Relaxed structures: P63/mmc Ta2GaC(0001) on R-3m CaCN2(01-12)

12 cells of Ta2GaC(0001) on 5 of CaCN2(01-12), with [1-100] along [01-1-1]; the film is strained by +0.3% and −1.3% in the plane and +0.6% along its normal. The learned potential PET-MAD placed the film on the substrate, for up to three pairs of terminations. DFT then relaxed up to 6 Å on each side of the interface, with the rest of the substrate held and the rest of the film rigid, and the same atoms of each slab alone.

The interface (59 C, 35 Ca, 24 Ga, 70 N and 48 Ta atoms), relaxed in r2SCAN+rVV10:
236
Lattice="0 5.3789 0 -18.3345 0 0 0 0 46.08" pbc="T T F"
N -16.499 1.681 6.883
N -12.832 1.681 6.883
N -9.165 1.681 6.883
N -5.499 1.681 6.883
N -1.832 1.681 6.883
C -16.498 0.521 7.247
C -12.832 0.521 7.247
C -9.165 0.521 7.247
C -5.498 0.521 7.247
C -1.831 0.521 7.247
Ca -18.331 3.148 7.325
Ca -14.664 3.148 7.325
Ca -10.997 3.148 7.325
Ca -7.33 3.148 7.325
Ca -3.663 3.148 7.325
N -16.498 4.724 7.638
N -12.831 4.724 7.638
N -9.164 4.724 7.638
N -5.497 4.724 7.638
N -1.83 4.724 7.638
N -14.668 2.965 9.725
N -11.001 2.965 9.725
N -7.334 2.965 9.725
N -3.667 2.965 9.725
N 0 2.965 9.725
Ca -16.499 4.524 10.145
Ca -12.832 4.524 10.145
Ca -9.165 4.524 10.145
Ca -5.499 4.524 10.145
Ca -1.832 4.524 10.145
C -14.667 1.831 10.186
C -11.001 1.831 10.186
C -7.334 1.831 10.186
C -3.667 1.831 10.186
C 0 1.831 10.186
N -14.667 0.696 10.647
N -11 0.696 10.647
N -7.333 0.696 10.647
N -3.666 0.696 10.647
N 0.001 0.696 10.647
N -16.501 4.2 12.605
N -12.834 4.2 12.605
N -9.167 4.2 12.605
N -5.5 4.2 12.605
N -1.833 4.2 12.605
Ca -14.668 0.379 13.089
Ca -11.001 0.379 13.089
Ca -7.334 0.379 13.089
Ca -3.667 0.379 13.089
Ca 0 0.379 13.089
C -16.501 3.069 13.089
C -12.834 3.069 13.089
C -9.167 3.069 13.089
C -5.5 3.069 13.089
C -1.833 3.069 13.089
N -16.501 1.938 13.573
N -12.834 1.938 13.573
N -9.167 1.938 13.573
N -5.5 1.938 13.573
N -1.833 1.938 13.573
N -14.668 0.071 15.524
N -11.001 0.071 15.524
N -7.334 0.071 15.524
N -3.667 0.071 15.524
N 0 0.071 15.524
Ca -16.501 1.629 16.009
Ca -12.834 1.629 16.009
Ca -9.167 1.629 16.009
Ca -5.5 1.629 16.009
Ca -1.833 1.629 16.009
C -14.668 4.319 16.009
C -11.001 4.319 16.009
C -7.334 4.319 16.009
C -3.667 4.319 16.009
C 0 4.319 16.009
N -14.668 3.188 16.493
N -11.001 3.188 16.493
N -7.334 3.188 16.493
N -3.667 3.188 16.493
N 0 3.188 16.493
N -16.501 1.321 18.444
N -12.834 1.321 18.444
N -9.167 1.321 18.444
N -5.5 1.321 18.444
N -1.833 1.321 18.444
C -16.501 0.19 18.928
C -12.834 0.19 18.928
C -9.167 0.19 18.928
C -5.5 0.19 18.928
C -1.833 0.19 18.928
Ca -14.668 2.879 18.928
Ca -11.001 2.879 18.928
Ca -7.334 2.879 18.928
Ca -3.667 2.879 18.928
Ca 0 2.879 18.928
N -16.501 4.438 19.412
N -12.834 4.438 19.412
N -9.167 4.438 19.412
N -5.5 4.438 19.412
N -1.833 4.438 19.412
N -18.311 2.598 21.35
N -7.357 2.598 21.35
N -3.667 2.586 21.332
N -14.643 2.564 21.399
N -11.025 2.564 21.399
C -18.324 1.47 21.836
C -7.344 1.47 21.836
C -3.667 1.463 21.827
Ca -5.494 4.154 21.81
Ca -1.84 4.154 21.81
C -14.622 1.442 21.899
C -11.046 1.442 21.899
Ca -12.834 4.122 21.85
Ca -16.506 4.16 21.864
Ca -9.162 4.16 21.864
N -7.332 0.342 22.319
N -3.667 0.338 22.318
N -0.002 0.342 22.319
N -14.604 0.318 22.4
N -11.064 0.318 22.4
N -5.496 3.766 24.147
N -1.837 3.766 24.147
N -16.484 3.857 24.254
N -9.183 3.857 24.254
C -5.426 2.702 24.737
C -1.906 2.702 24.737
Ca -7.228 0.023 24.766
Ca -0.105 0.023 24.766
C -16.705 2.792 24.814
C -8.962 2.792 24.814
Ca -3.666 5.357 24.771
Ca -14.667 0.034 24.866
Ca -11 0.034 24.866
N -5.36 1.619 25.325
N -1.973 1.619 25.325
N -12.834 3.924 25.271
N -16.895 1.712 25.375
N -8.772 1.712 25.375
N -12.833 1.492 25.853
C -12.832 2.824 25.999
Ta -17.324 1.621 27.612
Ta -8.343 1.621 27.612
Ta -5.218 1.568 27.566
Ta -2.114 1.568 27.566
Ta -12.833 4.282 27.625
Ta -14.282 1.668 27.682
Ta -11.385 1.668 27.682
Ta -15.885 4.342 27.829
Ta -9.782 4.343 27.83
Ta -6.74 4.327 27.826
Ta -3.666 4.313 27.826
Ta -0.592 4.326 27.826
C -15.864 0.763 28.94
C -12.833 0.765 28.938
C -9.803 0.763 28.941
C -6.742 0.761 28.904
C -3.666 0.756 28.899
C -0.59 0.761 28.904
C -5.201 3.369 28.928
C -2.132 3.369 28.928
C -17.41 3.391 28.959
C -14.339 3.438 28.957
C -11.328 3.438 28.957
C -8.257 3.391 28.959
Ta -15.886 2.518 30.198
Ta -12.833 2.539 30.204
Ta -9.78 2.518 30.198
Ta -6.723 2.497 30.163
Ta -3.666 2.491 30.157
Ta -0.609 2.497 30.163
Ta -17.417 5.227 30.205
Ta -14.345 5.227 30.192
Ta -11.322 5.227 30.193
Ta -8.25 5.228 30.205
Ta -5.191 5.219 30.192
Ta -2.141 5.219 30.192
Ga -17.417 1.616 32.358
Ga -14.361 1.616 32.358
Ga -11.306 1.616 32.358
Ga -8.25 1.616 32.358
Ga -5.194 1.616 32.358
Ga -2.138 1.616 32.358
Ga -15.889 4.305 32.358
Ga -12.834 4.305 32.358
Ga -9.778 4.305 32.358
Ga -6.722 4.305 32.358
Ga -3.666 4.305 32.358
Ga -0.611 4.305 32.358
Ta -15.889 2.531 34.518
Ta -12.833 2.531 34.518
Ta -9.778 2.531 34.518
Ta -6.722 2.531 34.518
Ta -3.666 2.531 34.518
Ta -0.61 2.531 34.518
Ta -17.417 5.22 34.518
Ta -14.361 5.22 34.518
Ta -11.306 5.22 34.518
Ta -8.25 5.22 34.518
Ta -5.194 5.22 34.518
Ta -2.138 5.22 34.518
C -15.887 0.74 35.784
C -12.832 0.74 35.784
C -9.776 0.74 35.784
C -6.72 0.74 35.784
C -3.664 0.74 35.784
C -0.609 0.74 35.784
C -17.415 3.43 35.784
C -14.359 3.43 35.784
C -11.304 3.43 35.784
C -8.248 3.43 35.784
C -5.192 3.43 35.784
C -2.136 3.43 35.784
Ta -17.416 1.643 37.028
Ta -14.36 1.643 37.028
Ta -11.304 1.643 37.028
Ta -8.248 1.643 37.028
Ta -5.193 1.643 37.028
Ta -2.137 1.643 37.028
Ta -15.888 4.333 37.028
Ta -12.832 4.333 37.028
Ta -9.776 4.333 37.028
Ta -6.721 4.333 37.028
Ta -3.665 4.333 37.028
Ta -0.609 4.333 37.028
Ga -15.887 2.537 39.164
Ga -12.831 2.537 39.164
Ga -9.776 2.537 39.164
Ga -6.72 2.537 39.164
Ga -3.664 2.537 39.164
Ga -0.608 2.537 39.164
Ga -17.415 5.226 39.164
Ga -14.359 5.226 39.164
Ga -11.304 5.226 39.164
Ga -8.248 5.226 39.164
Ga -5.192 5.226 39.164
Ga -2.136 5.226 39.164

The strained slab of P63/mmc Ta2GaC(0001) alone (24 C, 24 Ga and 48 Ta atoms), relaxed in r2SCAN+rVV10:
96
Lattice="0 5.3789 0 -18.3345 0 0 0 0 25.6" pbc="T T F"
Ta -17.42 1.619 7.12
Ta -14.364 1.619 7.12
Ta -11.309 1.619 7.12
Ta -8.253 1.619 7.12
Ta -5.197 1.619 7.12
Ta -2.141 1.619 7.12
Ta -15.892 4.308 7.12
Ta -12.836 4.308 7.12
Ta -9.781 4.308 7.12
Ta -6.725 4.308 7.12
Ta -3.669 4.308 7.12
Ta -0.614 4.308 7.12
C -15.892 0.72 8.301
C -12.836 0.72 8.301
C -9.781 0.72 8.301
C -6.725 0.72 8.301
C -3.669 0.72 8.301
C -0.613 0.72 8.301
C -17.42 3.409 8.301
C -14.364 3.409 8.301
C -11.309 3.409 8.301
C -8.253 3.409 8.301
C -5.197 3.409 8.301
C -2.141 3.409 8.301
Ta -15.892 2.51 9.554
Ta -12.836 2.51 9.554
Ta -9.781 2.51 9.554
Ta -6.725 2.51 9.554
Ta -3.669 2.51 9.554
Ta -0.613 2.51 9.554
Ta -17.42 5.199 9.554
Ta -14.364 5.199 9.554
Ta -11.309 5.199 9.554
Ta -8.253 5.199 9.554
Ta -5.197 5.199 9.554
Ta -2.141 5.199 9.554
Ga -17.42 1.602 11.732
Ga -14.364 1.602 11.732
Ga -11.309 1.602 11.732
Ga -8.253 1.602 11.732
Ga -5.197 1.602 11.732
Ga -2.141 1.602 11.732
Ga -15.892 4.291 11.732
Ga -12.836 4.291 11.732
Ga -9.781 4.291 11.732
Ga -6.725 4.291 11.732
Ga -3.669 4.291 11.732
Ga -0.614 4.291 11.732
Ta -15.892 2.517 13.892
Ta -12.836 2.517 13.892
Ta -9.781 2.517 13.892
Ta -6.725 2.517 13.892
Ta -3.669 2.517 13.892
Ta -0.613 2.517 13.892
Ta -17.42 5.207 13.892
Ta -14.364 5.207 13.892
Ta -11.309 5.207 13.892
Ta -8.253 5.207 13.892
Ta -5.197 5.207 13.892
Ta -2.141 5.207 13.892
C -15.89 0.726 15.158
C -12.835 0.726 15.158
C -9.779 0.726 15.158
C -6.723 0.726 15.158
C -3.667 0.726 15.158
C -0.612 0.726 15.158
C -17.418 3.416 15.158
C -14.362 3.416 15.158
C -11.307 3.416 15.158
C -8.251 3.416 15.158
C -5.195 3.416 15.158
C -2.139 3.416 15.158
Ta -17.419 1.629 16.402
Ta -14.363 1.629 16.402
Ta -11.307 1.629 16.402
Ta -8.251 1.629 16.402
Ta -5.196 1.629 16.402
Ta -2.14 1.629 16.402
Ta -15.891 4.319 16.402
Ta -12.835 4.319 16.402
Ta -9.779 4.319 16.402
Ta -6.724 4.319 16.402
Ta -3.668 4.319 16.402
Ta -0.612 4.319 16.402
Ga -15.89 2.523 18.538
Ga -12.834 2.523 18.538
Ga -9.779 2.523 18.538
Ga -6.723 2.523 18.538
Ga -3.667 2.523 18.538
Ga -0.611 2.523 18.538
Ga -17.418 5.212 18.538
Ga -14.362 5.212 18.538
Ga -11.307 5.212 18.538
Ga -8.251 5.212 18.538
Ga -5.195 5.212 18.538
Ga -2.139 5.212 18.538

The interface (59 C, 35 Ca, 24 Ga, 70 N and 48 Ta atoms), relaxed in r2SCAN+rVV10:
236
Lattice="0 5.3789 0 -18.3345 0 0 0 0 46.08" pbc="T T F"
N -16.499 1.681 6.952
N -12.832 1.681 6.952
N -9.165 1.681 6.952
N -5.499 1.681 6.952
N -1.832 1.681 6.952
C -16.498 0.521 7.317
C -12.832 0.521 7.317
C -9.165 0.521 7.317
C -5.498 0.521 7.317
C -1.831 0.521 7.317
Ca -18.331 3.148 7.394
Ca -14.664 3.148 7.394
Ca -10.997 3.148 7.394
Ca -7.33 3.148 7.394
Ca -3.663 3.148 7.394
N -16.498 4.724 7.707
N -12.831 4.724 7.707
N -9.164 4.724 7.707
N -5.497 4.724 7.707
N -1.83 4.724 7.707
N -14.668 2.965 9.795
N -11.001 2.965 9.795
N -7.334 2.965 9.795
N -3.667 2.965 9.795
N 0 2.965 9.795
Ca -16.499 4.524 10.214
Ca -12.832 4.524 10.214
Ca -9.165 4.524 10.214
Ca -5.499 4.524 10.214
Ca -1.832 4.524 10.214
C -14.667 1.831 10.255
C -11.001 1.831 10.255
C -7.334 1.831 10.255
C -3.667 1.831 10.255
C 0 1.831 10.255
N -14.667 0.696 10.716
N -11 0.696 10.716
N -7.333 0.696 10.716
N -3.666 0.696 10.716
N 0.001 0.696 10.716
N -16.501 4.2 12.675
N -12.834 4.2 12.675
N -9.167 4.2 12.675
N -5.5 4.2 12.675
N -1.833 4.2 12.675
Ca -14.668 0.379 13.159
Ca -11.001 0.379 13.159
Ca -7.334 0.379 13.159
Ca -3.667 0.379 13.159
Ca 0 0.379 13.159
C -16.501 3.069 13.159
C -12.834 3.069 13.159
C -9.167 3.069 13.159
C -5.5 3.069 13.159
C -1.833 3.069 13.159
N -16.501 1.938 13.643
N -12.834 1.938 13.643
N -9.167 1.938 13.643
N -5.5 1.938 13.643
N -1.833 1.938 13.643
N -14.668 0.071 15.594
N -11.001 0.071 15.594
N -7.334 0.071 15.594
N -3.667 0.071 15.594
N 0 0.071 15.594
Ca -16.501 1.629 16.078
Ca -12.834 1.629 16.078
Ca -9.167 1.629 16.078
Ca -5.5 1.629 16.078
Ca -1.833 1.629 16.078
C -14.668 4.319 16.078
C -11.001 4.319 16.078
C -7.334 4.319 16.078
C -3.667 4.319 16.078
C 0 4.319 16.078
N -14.668 3.188 16.562
N -11.001 3.188 16.562
N -7.334 3.188 16.562
N -3.667 3.188 16.562
N 0 3.188 16.562
N -16.501 1.321 18.513
N -12.834 1.321 18.513
N -9.167 1.321 18.513
N -5.5 1.321 18.513
N -1.833 1.321 18.513
C -16.501 0.19 18.997
C -12.834 0.19 18.997
C -9.167 0.19 18.997
C -5.5 0.19 18.997
C -1.833 0.19 18.997
Ca -14.668 2.879 18.997
Ca -11.001 2.879 18.997
Ca -7.334 2.879 18.997
Ca -3.667 2.879 18.997
Ca 0 2.879 18.997
N -16.501 4.438 19.482
N -12.834 4.438 19.482
N -9.167 4.438 19.482
N -5.5 4.438 19.482
N -1.833 4.438 19.482
N -7.332 2.548 21.401
N -3.668 2.549 21.401
N -18.327 2.578 21.43
N -11.008 2.577 21.429
N -14.668 2.573 21.464
C -7.319 1.429 21.905
C -3.682 1.43 21.906
C -10.971 1.459 21.938
C -0.03 1.46 21.938
Ca -9.155 4.123 21.891
Ca -5.5 4.107 21.881
Ca -1.846 4.124 21.892
Ca -16.505 4.172 21.941
Ca -12.83 4.171 21.941
C -14.667 1.477 22.022
N -10.936 0.338 22.443
N -7.306 0.309 22.411
N -3.695 0.31 22.41
N -0.065 0.339 22.443
N -14.667 0.374 22.572
N -9.066 3.698 24.25
N -5.501 3.686 24.245
N -1.935 3.7 24.25
N -16.595 3.791 24.298
N -12.739 3.788 24.297
Ca -7.269 5.326 24.833
Ca -3.733 5.326 24.833
C -8.956 2.676 24.9
C -5.501 2.656 24.892
C -2.047 2.677 24.899
Ca -10.839 5.328 24.886
Ca -0.162 5.33 24.886
C -16.965 2.828 24.953
C -12.373 2.823 24.953
Ca -14.665 5.185 25.031
N -8.852 1.616 25.536
N -5.502 1.584 25.519
N -2.153 1.617 25.534
N -17.349 1.857 25.605
N -11.995 1.85 25.604
Ga -14.672 1.953 27.539
Ga -8.698 1.699 27.596
Ga -5.502 1.651 27.587
Ga -2.309 1.702 27.596
Ga -17.548 1.884 27.624
Ga -11.796 1.877 27.624
Ga -10.049 4.441 27.623
Ga -7.037 4.403 27.609
Ga -3.966 4.402 27.609
Ga -0.956 4.443 27.624
Ga -16.155 4.54 27.647
Ga -13.182 4.535 27.648
Ta -7.04 2.673 29.736
Ta -3.965 2.673 29.736
Ta -17.709 0.019 29.824
Ta -11.63 0.018 29.824
Ta -16.179 2.718 29.817
Ta -13.16 2.717 29.818
Ta -10.106 2.7 29.755
Ta -0.898 2.701 29.757
Ta -8.572 5.369 29.821
Ta -5.502 5.356 29.807
Ta -2.432 5.369 29.821
Ta -14.669 0.029 29.867
C -10.087 0.912 31.024
C -7.029 0.896 31.012
C -3.976 0.896 31.012
C -0.917 0.913 31.025
C -17.732 3.613 31.039
C -11.607 3.612 31.038
C -8.56 3.581 31.011
C -5.502 3.569 31
C -2.445 3.582 31.012
C -16.204 0.93 31.057
C -13.135 0.929 31.057
C -14.669 3.622 31.072
Ta -5.502 1.798 32.25
Ta -17.739 1.822 32.277
Ta -14.669 1.826 32.296
Ta -11.6 1.822 32.277
Ta -8.552 1.808 32.257
Ta -2.453 1.809 32.257
Ta -16.206 4.514 32.301
Ta -13.132 4.513 32.301
Ta -10.076 4.5 32.279
Ta -7.026 4.485 32.266
Ta -3.978 4.486 32.266
Ta -0.928 4.501 32.279
Ga -17.726 0.031 34.432
Ga -14.67 0.031 34.432
Ga -11.614 0.031 34.432
Ga -8.559 0.031 34.432
Ga -5.503 0.031 34.432
Ga -2.447 0.031 34.432
Ga -16.198 2.72 34.432
Ga -13.142 2.72 34.432
Ga -10.086 2.72 34.432
Ga -7.031 2.72 34.432
Ga -3.975 2.72 34.432
Ga -0.919 2.72 34.432
Ta -17.724 1.811 36.57
Ta -14.668 1.811 36.57
Ta -11.612 1.811 36.57
Ta -8.556 1.811 36.57
Ta -5.501 1.811 36.57
Ta -2.445 1.811 36.57
Ta -16.196 4.501 36.57
Ta -13.14 4.501 36.57
Ta -10.084 4.501 36.57
Ta -7.029 4.501 36.57
Ta -3.973 4.501 36.57
Ta -0.917 4.501 36.57
C -16.193 0.91 37.824
C -13.137 0.91 37.824
C -10.082 0.91 37.824
C -7.026 0.91 37.824
C -3.97 0.91 37.824
C -0.914 0.91 37.824
C -17.721 3.6 37.824
C -14.665 3.6 37.824
C -11.61 3.6 37.824
C -8.554 3.6 37.824
C -5.498 3.6 37.824
C -2.442 3.6 37.824
Ta -17.721 0.015 39.1
Ta -14.666 0.015 39.1
Ta -11.61 0.015 39.1
Ta -8.554 0.015 39.1
Ta -5.498 0.015 39.1
Ta -2.443 0.015 39.1
Ta -16.194 2.704 39.1
Ta -13.138 2.704 39.1
Ta -10.082 2.704 39.1
Ta -7.026 2.704 39.1
Ta -3.97 2.704 39.1
Ta -0.915 2.704 39.1

The strained slab of P63/mmc Ta2GaC(0001) alone (24 C, 24 Ga and 48 Ta atoms), relaxed in r2SCAN+rVV10:
96
Lattice="0 5.3789 0 -18.3345 0 0 0 0 25.6" pbc="T T F"
Ga -17.729 1.751 7.038
Ga -14.674 1.751 7.038
Ga -11.618 1.751 7.038
Ga -8.562 1.751 7.038
Ga -5.506 1.751 7.038
Ga -2.451 1.751 7.038
Ga -16.201 4.44 7.038
Ga -13.146 4.44 7.038
Ga -10.09 4.44 7.038
Ga -7.034 4.44 7.038
Ga -3.978 4.44 7.038
Ga -0.923 4.44 7.038
Ta -16.202 2.671 9.242
Ta -13.146 2.671 9.242
Ta -10.09 2.671 9.242
Ta -7.034 2.671 9.242
Ta -3.979 2.671 9.242
Ta -0.923 2.671 9.242
Ta -17.73 5.36 9.242
Ta -14.674 5.36 9.242
Ta -11.618 5.36 9.242
Ta -8.562 5.36 9.242
Ta -5.506 5.36 9.242
Ta -2.451 5.36 9.242
C -16.202 0.887 10.478
C -13.146 0.887 10.478
C -10.09 0.887 10.478
C -7.034 0.887 10.478
C -3.979 0.887 10.478
C -0.923 0.887 10.478
C -17.73 3.576 10.478
C -14.674 3.576 10.478
C -11.618 3.576 10.478
C -8.562 3.576 10.478
C -5.506 3.576 10.478
C -2.451 3.576 10.478
Ta -17.73 1.791 11.722
Ta -14.674 1.791 11.722
Ta -11.618 1.791 11.722
Ta -8.562 1.791 11.722
Ta -5.506 1.791 11.722
Ta -2.451 1.791 11.722
Ta -16.202 4.48 11.722
Ta -13.146 4.48 11.722
Ta -10.09 4.48 11.722
Ta -7.034 4.48 11.722
Ta -3.979 4.48 11.722
Ta -0.923 4.48 11.722
Ga -17.73 0.006 13.869
Ga -14.675 0.006 13.869
Ga -11.619 0.006 13.869
Ga -8.563 0.006 13.869
Ga -5.507 0.006 13.869
Ga -2.452 0.006 13.869
Ga -16.203 2.696 13.869
Ga -13.147 2.696 13.869
Ga -10.091 2.696 13.869
Ga -7.035 2.696 13.869
Ga -3.979 2.696 13.869
Ga -0.924 2.696 13.869
Ta -17.728 1.787 16.008
Ta -14.672 1.787 16.008
Ta -11.617 1.787 16.008
Ta -8.561 1.787 16.008
Ta -5.505 1.787 16.008
Ta -2.45 1.787 16.008
Ta -16.2 4.476 16.008
Ta -13.145 4.476 16.008
Ta -10.089 4.476 16.008
Ta -7.033 4.476 16.008
Ta -3.977 4.476 16.008
Ta -0.922 4.476 16.008
C -16.198 0.886 17.262
C -13.142 0.886 17.262
C -10.086 0.886 17.262
C -7.03 0.886 17.262
C -3.975 0.886 17.262
C -0.919 0.886 17.262
C -17.726 3.575 17.262
C -14.67 3.575 17.262
C -11.614 3.575 17.262
C -8.558 3.575 17.262
C -5.503 3.575 17.262
C -2.447 3.575 17.262
Ta -16.198 2.68 18.538
Ta -13.142 2.68 18.538
Ta -10.087 2.68 18.538
Ta -7.031 2.68 18.538
Ta -3.975 2.68 18.538
Ta -0.919 2.68 18.538
Ta -17.726 5.369 18.538
Ta -14.67 5.369 18.538
Ta -11.614 5.369 18.538
Ta -8.559 5.369 18.538
Ta -5.503 5.369 18.538
Ta -2.447 5.369 18.538
